Relaxed structures: amorphous W50B40Si10

A learned potential made each cell by melting and quenching, and DFT then relaxed it at 0 K.

A cell of the glass, with its volume free (40 B, 10 Si and 50 W atoms), relaxed in r2SCAN:
100
Lattice="10.5679 0 0 0 10.5679 0 0 0 10.5679" pbc="T T T"
W 5.503 0.107 0.034
B 7.284 1.519 0.115
W 9.247 9.064 0.055
B 9.139 0.86 0.213
Si 4.463 2.374 0.24
B 7.595 10.348 0.322
W 2.114 2.883 0.394
W 1.145 7.958 0.46
B 3.154 0.689 0.586
B 7.069 5.199 0.745
W 9.446 5.989 0.685
B 0.78 4.79 0.767
W 3.069 5.812 0.922
W 10.155 2.763 1.148
B 5.325 5.065 1.337
B 3.311 7.971 1.507
B 8.486 4.156 1.643
W 6.505 3.027 1.675
B 4.469 9.257 1.704
B 1.182 1.275 1.768
W 5.536 7.289 1.767
Si 7.983 7.882 2.049
B 1.708 4.374 2.145
W 8.073 0.724 2.19
W 2.223 9.865 2.16
Si 10.183 9.207 2.34
B 2.842 1.5 2.4
W 3.86 3.57 2.467
B 0.274 7.112 2.496
B 2.02 7.408 2.473
W 4.857 0.67 2.55
B 10.247 1.297 2.734
W 7.483 5.489 3.05
B 5.757 9.212 3.068
W 10.298 5.079 3.191
W 8.879 2.859 3.586
B 5.798 3.922 3.596
Si 4.869 5.755 3.605
W 1.341 2.593 3.679
W 3.756 8.156 3.845
W 2.296 5.638 3.929
Si 7.789 9.894 4.136
W 9.464 7.693 4.275
Si 1.324 8.651 4.275
W 10.275 0.078 4.487
W 6.398 2.042 4.456
W 2.882 0.364 4.562
W 6.558 7.656 4.567
B 8.881 4.67 5.023
W 3.908 3.617 5.136
W 5.413 10.073 5.205
B 1.695 4.021 5.448
B 8.131 6.253 5.443
B 1.239 1.327 5.615
B 4.516 1.582 5.614
W 6.535 4.718 5.556
B 8.091 3.117 5.718
B 2.215 7.132 5.839
W 10.374 3.034 5.871
W 4.366 6.497 5.931
W 0.355 5.774 6.082
B 2.567 5.272 6.295
B 5.621 2.763 6.529
B 9.139 7.187 6.489
B 5.551 8.261 6.509
W 8.366 9.324 6.483
W 0.481 8.528 6.618
B 2.085 0.187 6.664
Si 6.872 1.034 6.7
B 3.963 0.469 6.775
W 3.334 8.877 6.871
B 4.046 2.274 7.234
W 8.707 4.899 7.347
W 0.183 0.797 7.504
W 7.011 6.979 7.525
Si 8.789 2.437 7.637
W 2.122 3.398 7.611
W 4.704 4.57 7.568
B 4.805 7.503 8.089
W 5.663 9.778 8.077
W 2.285 6.495 8.33
B 6.754 4.705 8.447
B 9.824 9.424 8.363
B 8.179 8.708 8.568
W 9.9 7.075 8.712
W 8.142 0.443 8.822
W 3.101 0.865 8.8
W 5.904 2.254 8.821
Si 1.668 9.124 8.788
B 1.083 2.072 9.104
W 0.126 4.227 9.096
B 9.897 1.925 9.528
Si 3.349 4.416 9.53
B 7.684 5.77 9.586
W 5.353 5.969 9.792
W 8.131 3.52 9.917
W 3.935 8.481 9.999
B 0.927 5.99 10.106
W 6.793 8.233 10.157
W 0.887 0.253 10.44

A cell of the glass, with its volume free (40 B, 10 Si and 50 W atoms), relaxed in r2SCAN:
100
Lattice="10.6181 0 0 0 10.6181 0 0 0 10.6181" pbc="T T T"
B 0.551 10.017 0.027
B 10.367 0.919 0.174
Si 3.749 1.86 0.227
B 1.587 4.788 0.163
W 2.856 6.654 0.493
W 2.755 10.148 0.713
B 9.195 7.53 0.816
W 8.87 9.851 0.757
W 1.261 2.695 0.94
W 7.004 7.562 0.947
B 7.242 0.963 0.981
B 5.008 6.382 0.955
W 9.062 2.253 1.406
W 6.609 3.228 1.358
W 0.7 8.24 1.436
B 6.323 5.571 1.698
W 8.606 5.379 1.769
W 5.128 0.762 1.957
W 4.485 8.552 2.096
W 0.988 5.538 2.227
W 0.488 0.344 2.256
Si 3.442 2.905 2.42
B 10.332 3.753 2.472
B 2.544 7.331 2.639
Si 6.933 9.428 2.587
W 4.351 5.269 2.737
B 2.109 9.263 2.728
B 9.112 10.076 3.044
Si 7.302 1.32 3.114
B 1.626 2.258 3.119
B 6.529 4.699 3.224
W 9.227 7.754 3.171
W 3.071 0.424 3.57
B 0.953 7.441 3.562
W 6.607 6.976 3.668
W 8.46 3.555 3.774
B 4.354 7.258 3.871
W 5.44 2.772 4.028
B 8.672 5.831 4.146
B 1 1.314 4.336
W 2.507 5.832 4.414
W 0.291 9.56 4.402
W 9.412 1.226 4.497
W 0.486 3.637 4.695
W 2.741 8.495 4.734
W 5.264 9.403 4.734
W 7.863 9.642 5.06
B 4.577 0.959 5.229
B 7.217 2.338 5.34
W 2.89 2.568 5.306
B 4.291 4.442 5.303
W 0.096 6.538 5.425
B 9.21 4.883 5.54
W 6.772 4.694 5.571
B 3.169 0.011 5.713
B 6.162 0.768 5.88
W 4.761 6.647 5.955
W 8.085 7.178 5.982
B 7.814 1.029 6.292
B 9.775 10.213 6.309
W 0.811 1.082 6.537
W 9.063 2.894 6.641
B 0.052 4.574 6.655
W 2.337 4.753 6.777
Si 2.076 7.255 6.87
B 8.633 9.128 7.135
W 3.601 9.087 7.243
W 3.865 1.175 7.456
W 4.85 3.832 7.459
W 6.282 8.939 7.524
Si 10.344 7.725 7.604
B 2.392 2.752 7.743
Si 6.529 6.222 7.731
W 8.952 5.442 7.839
B 8.568 1.089 8.048
Si 7.187 3.66 8.131
W 6.417 1.224 8.268
B 10.127 1.811 8.283
W 4.24 6.714 8.631
B 4.885 10.211 8.646
W 10.113 10.158 8.579
W 0.521 3.818 8.78
Si 1.864 5.935 8.915
B 7.91 10.22 8.854
W 8.311 7.891 9.099
B 3.205 10.31 9.076
W 1.704 8.523 9.248
W 1.637 1.206 9.294
B 6.2 7.539 9.413
W 3.342 3.928 9.558
B 5.541 2.999 9.703
B 3.922 8.865 9.709
B 10.12 2.421 10.039
W 6.463 5.167 10.025
Si 8.938 4.159 10.237
W 10.513 6.257 10.221
B 10.217 8.489 10.152
W 6.171 9.929 10.419
B 5.989 1.563 10.566
B 4.95 7.794 10.572

A cell of the glass, with its volume free (40 B, 10 Si and 50 W atoms), relaxed in r2SCAN:
100
Lattice="10.5736 0 0 0 10.5736 0 0 0 10.5736" pbc="T T T"
W 6.441 0.941 0.349
W 10.5 3.432 0.418
W 10.34 7.077 0.386
W 6.501 8.758 0.449
B 3.931 6.802 0.549
W 2.041 1.769 0.63
W 7.426 3.456 0.559
W 6.042 5.859 0.681
W 4.568 3.035 0.85
B 1.317 5.567 0.915
Si 8.986 1.508 1.048
B 8.503 8.222 1.309
W 3.937 10.031 1.463
B 4.686 7.792 1.826
W 2.296 7.68 1.876
W 0.641 10.053 1.884
B 6.028 4.121 2.108
B 6.064 10.349 2.132
B 8.948 3.405 2.177
B 1.345 3.132 2.319
B 3.011 3.69 2.306
B 5.119 1.291 2.369
W 8.277 10.172 2.4
B 2.09 5.291 2.458
W 4.268 5.629 2.611
W 10.468 4.948 2.683
W 6.715 7.764 2.862
W 9.728 7.791 3.028
W 2.833 1.398 3.11
W 7.683 5.21 3.093
W 7.238 2.148 3.182
B 2.606 9.629 3.237
W 10.413 1.827 3.268
W 4.848 3.287 3.744
B 1.089 8.78 3.736
B 1.27 0.056 4.008
B 8.901 3.439 3.967
W 4.133 8.069 4.113
B 7.836 9.077 4.282
W 5.746 10.469 4.266
W 1.987 3.803 4.387
B 9.911 6.216 4.444
B 7.925 0.331 4.492
W 1.56 6.586 4.453
Si 5.89 6.107 4.686
W 9.927 9.942 4.815
B 6.311 8.377 4.992
Si 3.676 5.425 5.105
B 6.234 2.054 5.243
B 10.39 7.735 5.245
Si 3.659 1.888 5.395
W 8.172 6.989 5.478
W 2.911 10.066 5.47
W 7.179 4.111 5.579
W 10.1 4.393 5.561
W 1.051 1.589 5.781
W 8.799 1.86 5.771
B 2.907 7.648 5.998
B 5.2 3.119 6.139
B 5.205 9.26 6.203
W 7.528 9.695 6.444
B 9.53 8.567 6.501
B 4.541 7.733 6.711
W 5.31 0.85 7.029
B 1.027 3.547 6.969
W 5.098 5.387 7.041
B 8.649 5.383 6.962
W 1.875 5.583 6.979
W 1.1 8.381 7.129
B 8.64 3.628 7.25
B 2.942 1.038 7.29
W 3.277 3.354 7.365
Si 6.587 7.557 7.43
B 7.495 1.175 7.483
B 1.558 10.562 7.507
B 3.247 7.128 7.639
W 9.905 10.472 7.766
W 3.544 9.411 7.992
W 8.993 7.37 8.266
B 0.421 6.688 8.429
W 10.241 4.652 8.456
W 1.184 2.021 8.606
W 7.225 4.895 8.563
Si 6.189 2.482 8.841
Si 7.387 10.229 8.907
W 8.809 2.122 8.987
W 4.895 7.253 9.17
B 0.237 8.338 9.179
W 3.936 1.162 9.393
Si 4.665 4.541 9.385
B 7.047 7.04 9.438
W 2.195 6.813 9.693
Si 2.283 4.076 9.864
B 4.728 9.68 9.897
W 1.577 9.883 9.923
B 10.563 1.07 10.262
B 8.293 7.613 10.35
B 3.368 8.573 10.356
W 9.28 9.779 10.387
Si 8.704 5.397 10.537

A cell of the glass, with its volume free (40 B, 10 Si and 50 W atoms), relaxed in r2SCAN:
100
Lattice="10.558 0 0 0 10.558 0 0 0 10.558" pbc="T T T"
W 1.471 0.45 0.012
W 7.146 6.447 0.037
W 9.312 1.084 0.09
B 5.598 4.78 0.172
W 9.474 8.531 0.201
B 1.403 5.32 0.313
W 2.898 7.171 0.254
B 6.105 1.725 0.408
W 6.85 10.105 0.365
B 4.958 6.31 0.572
W 1.018 3.038 0.736
W 7.438 3.548 0.659
W 3.483 4.375 0.825
B 0.745 7.104 0.777
B 4.58 2.314 0.871
W 9.812 5.284 1.031
Si 4.06 9.593 1.273
B 10.208 10.162 1.425
B 9.476 3.033 1.496
B 8.534 0.007 1.929
W 1.443 9.008 1.889
W 3.023 1.274 2.056
B 8.259 1.896 2.095
B 4.019 6.257 2.111
B 10.364 7.253 2.148
W 5.59 7.842 2.141
Si 8.16 6.877 2.262
W 1.804 5.935 2.537
W 5.961 5.029 2.583
B 3.26 7.804 2.625
W 10.477 1.299 2.694
W 5.965 2.13 2.697
Si 6.398 10.093 2.923
B 3.826 4.792 3.042
Si 0.302 3.867 3.16
W 8.353 3.875 3.317
W 9.512 8.908 3.26
Si 2.578 3.294 3.377
W 3.936 9.664 3.834
Si 1.795 0.277 4.004
B 4.105 1.508 3.983
W 8.095 0.836 4.07
W 10.09 6.091 4.073
B 5.651 8.451 4.317
W 4.298 6.604 4.356
W 1.687 8.201 4.509
W 7.363 7.181 4.633
B 1.903 6.048 4.797
W 4.608 3.586 4.87
B 6.24 5.202 5.003
Si 7.132 2.83 5.175
B 8.459 9.178 5.228
W 9.855 2.745 5.311
B 10.009 8.126 5.329
W 10.399 10.399 5.385
W 5.399 0.847 5.653
W 1.698 3.954 5.773
B 3.23 1.964 6.002
W 8.454 5.036 5.994
B 7.03 8.82 6.171
Si 1.151 1.611 6.319
B 5.225 5.958 6.403
W 4.767 8.366 6.424
W 2.654 10.234 6.394
W 0.502 6.511 6.496
Si 3.118 6.011 6.618
B 0.787 8.731 6.587
W 8.378 0.767 6.751
B 4.485 2.541 7.007
W 6.238 4.052 7.133
B 8.395 3.046 7.196
W 9.046 8.632 7.369
B 9.173 6.407 7.606
W 6.874 6.96 7.692
B 5.467 1.443 7.883
W 6.352 9.993 7.999
W 2.386 7.987 8.12
B 3.024 4.325 8.191
Si 0.909 4.463 8.167
B 4.042 9.588 8.192
W 2.439 2.141 8.283
W 10.226 2.376 8.387
W 0.252 10.265 8.371
B 2.596 10.433 8.62
W 8.664 4.683 8.844
W 4.527 5.809 8.798
W 7.35 1.935 9.002
B 8.666 7.087 9.128
B 8.429 10.252 9.07
W 0.305 6.659 9.223
W 4.79 3.13 9.271
B 6.531 4.63 9.292
B 2.349 5.496 9.37
B 7.547 8.502 9.364
W 5.188 8.279 9.723
W 4.411 0.53 9.898
B 3.102 9.248 9.864
B 1.159 8.629 10.079
B 9.557 3.327 10.312
B 3.018 2.28 10.528

A cell of the glass, with its volume free (40 B, 10 Si and 50 W atoms), relaxed in r2SCAN:
100
Lattice="10.5746 0 0 0 10.5746 0 0 0 10.5746" pbc="T T T"
B 6.758 3.174 0.018
B 1.827 3.759 0.035
W 2.28 8.073 0.147
W 0.465 0.147 0.46
W 7.103 8.242 0.478
W 8.66 3.986 0.742
W 6.025 5.298 0.651
Si 4.698 7.466 0.713
B 10.03 2.159 0.937
Si 0.436 6.39 1.149
W 4.939 2.378 1.227
W 4.083 10.038 1.208
W 2.838 5.423 1.415
B 0.371 8.665 1.407
B 7.122 2.401 1.459
B 2.762 3.187 1.477
Si 8.885 9.839 1.625
B 7.957 5.914 1.732
W 6.578 0.256 1.866
B 1.945 9.415 2.004
W 0.577 3.678 2.287
B 0.227 1.515 2.383
B 9.56 5.405 2.393
B 7.193 8.841 2.524
W 2.346 1.253 2.589
W 9.268 7.581 2.639
B 4.763 5.447 2.66
W 8.705 1.786 2.801
W 3.521 7.631 2.934
B 4.6 0.828 3.015
W 6.804 4.076 3.044
W 6.472 6.907 3.126
B 1.05 8.14 3.055
B 9.066 3.929 3.319
B 3.315 9.949 3.406
W 0.105 10.108 3.379
W 3.969 3.308 3.465
W 1.133 6.066 3.65
B 3.227 5.446 3.699
W 5.428 9.391 3.9
W 8.035 9.84 4.243
W 6.246 1.707 4.345
B 1.882 0.099 4.431
B 10.468 4.259 4.453
W 8.571 5.695 4.629
B 2.433 2.455 4.684
W 0.31 1.946 4.83
B 4.977 7.457 4.765
W 5.109 5.355 5.007
W 2.413 8.585 5.066
W 3.774 0.781 5.2
W 10.182 8.087 5.274
Si 8.455 1.656 5.491
B 0.024 5.673 5.545
Si 7.125 3.791 5.617
W 1.961 4.378 5.66
B 9.747 10.452 5.682
B 1.405 6.687 5.939
W 7.031 7.612 5.884
B 2.228 2.131 6.448
B 8.441 9.375 6.363
W 5.878 10.188 6.476
W 9.593 3.934 6.569
W 1.304 10.51 6.568
Si 5.398 2.176 6.664
B 3.788 5.191 6.83
B 3.571 9.592 6.787
W 4.227 7.465 6.87
B 8.078 5.548 7.153
Si 5.762 4.828 7.403
B 2.35 6.026 7.42
B 9.896 9.563 7.388
Si 9.057 7.469 7.507
W 9.519 1.24 7.706
B 5.975 8.345 7.672
B 0.665 4.557 7.781
W 0.94 7.855 7.817
W 3.632 0.921 7.95
B 1.367 1.682 8.057
Si 6.935 1.146 8.23
W 2.617 3.643 8.209
W 7.701 9.41 8.539
W 7.718 3.502 8.572
W 6.839 6.668 8.744
B 2.894 7.445 8.681
W 9.551 5.502 8.999
W 5.125 2.988 9.141
W 4.59 9.19 9.106
Si 1.94 9.952 9.05
W 4.232 5.799 9.211
B 9.802 10.17 9.236
W 0.067 2.975 9.436
W 1.496 5.708 9.539
B 4.769 0.777 9.993
W 9.69 8.102 10.147
B 6.303 10.308 10.229
W 2.618 1.685 10.327
W 8.381 1.12 10.435
B 3.589 3.897 10.46
B 8.079 6.151 10.536

A cell of the glass, with its volume free (40 B, 10 Si and 50 W atoms), relaxed in r2SCAN:
100
Lattice="10.5915 0 0 0 10.5915 0 0 0 10.5915" pbc="T T T"
B 1.796 4.309 0.021
B 9.74 5.723 0.325
W 1.206 7.981 0.397
B 7.641 2.221 0.589
W 5.274 2.279 0.553
B 0.538 3.085 0.606
B 6.927 3.871 0.708
Si 3.502 8.957 0.947
B 0.516 4.816 0.985
B 5.111 0.05 1.175
W 7.27 10.578 1.156
Si 5.215 7.035 1.403
W 8.918 8.432 1.391
W 9.191 3.661 1.516
W 7.635 5.981 1.561
B 8.973 1.391 1.738
W 2.689 5.668 1.689
W 0.644 1.513 2.009
Si 3.051 3.144 1.968
W 3.151 0.531 2.097
W 5.193 4.597 2.137
B 1.053 9.835 2.094
B 6.922 7.871 2.38
W 10.577 6.283 2.464
B 0.146 8.518 2.727
W 5.143 9.146 2.973
B 7.488 9.338 3.026
W 5.229 1.738 3.243
Si 7.856 2.292 3.269
B 4.215 6.795 3.251
W 2.342 8.121 3.327
W 9.518 10.41 3.35
W 0.731 3.84 3.6
B 1.738 5.862 3.771
W 8.799 7.604 3.865
B 0.324 1.542 4.11
W 8.671 4.704 4.057
W 6.275 6.351 4.091
Si 1.491 10.363 4.275
W 2.565 2.083 4.395
Si 6.016 3.859 4.409
W 3.522 4.694 4.435
W 7.057 0.295 4.635
B 0.155 8.377 4.619
W 3.862 10.28 5.024
B 2.376 6.617 5.198
Si 6.831 8.496 5.283
Si 9.514 0.971 5.529
B 0.655 2.443 5.481
B 10.182 3.796 5.546
W 0.209 6.058 5.53
B 8.226 6.361 5.553
W 4.328 7.507 5.638
B 10.444 9.732 5.63
B 7.089 5.032 5.776
W 7.822 2.832 5.882
W 5.037 1.973 5.952
B 3.258 3.401 6.329
W 1.704 8.52 6.332
W 9.373 8.003 6.608
B 7.301 0.888 6.812
W 2.29 1.363 6.953
W 5.261 4.44 7.024
B 3.818 9.167 6.984
W 8.868 4.894 7.133
W 6.754 6.761 7.211
B 4.208 0.216 7.283
B 0.504 4.75 7.325
W 2.583 5.771 7.286
W 10.16 2.416 7.445
B 5.85 0.664 7.635
W 0.148 10.499 7.614
W 7.26 9.405 7.674
B 4.625 6.48 7.807
B 5.072 8.226 7.925
Si 2.039 3.494 8.058
B 8.702 0.61 8.171
W 4.405 2.085 8.646
W 7.196 2.265 8.582
W 0.028 6.61 8.638
B 8.424 7.263 8.554
B 2.054 7.614 8.672
B 0.777 8.73 8.742
W 2.755 9.816 8.892
B 5.676 5.75 9.168
W 10.35 4.042 9.432
B 7.686 0.178 9.548
B 5.92 3.986 9.54
W 9.307 9.202 9.51
W 5.494 10.127 9.475
W 7.847 5.175 9.567
W 3.759 4.527 9.677
B 2.012 6.084 9.818
W 3.959 7.281 9.801
W 6.728 7.745 9.955
W 9.536 1.514 10.159
W 2.147 2.009 10.17
B 8.891 7.064 10.249
B 3.814 0.532 10.522
Si 0.787 10.398 10.557
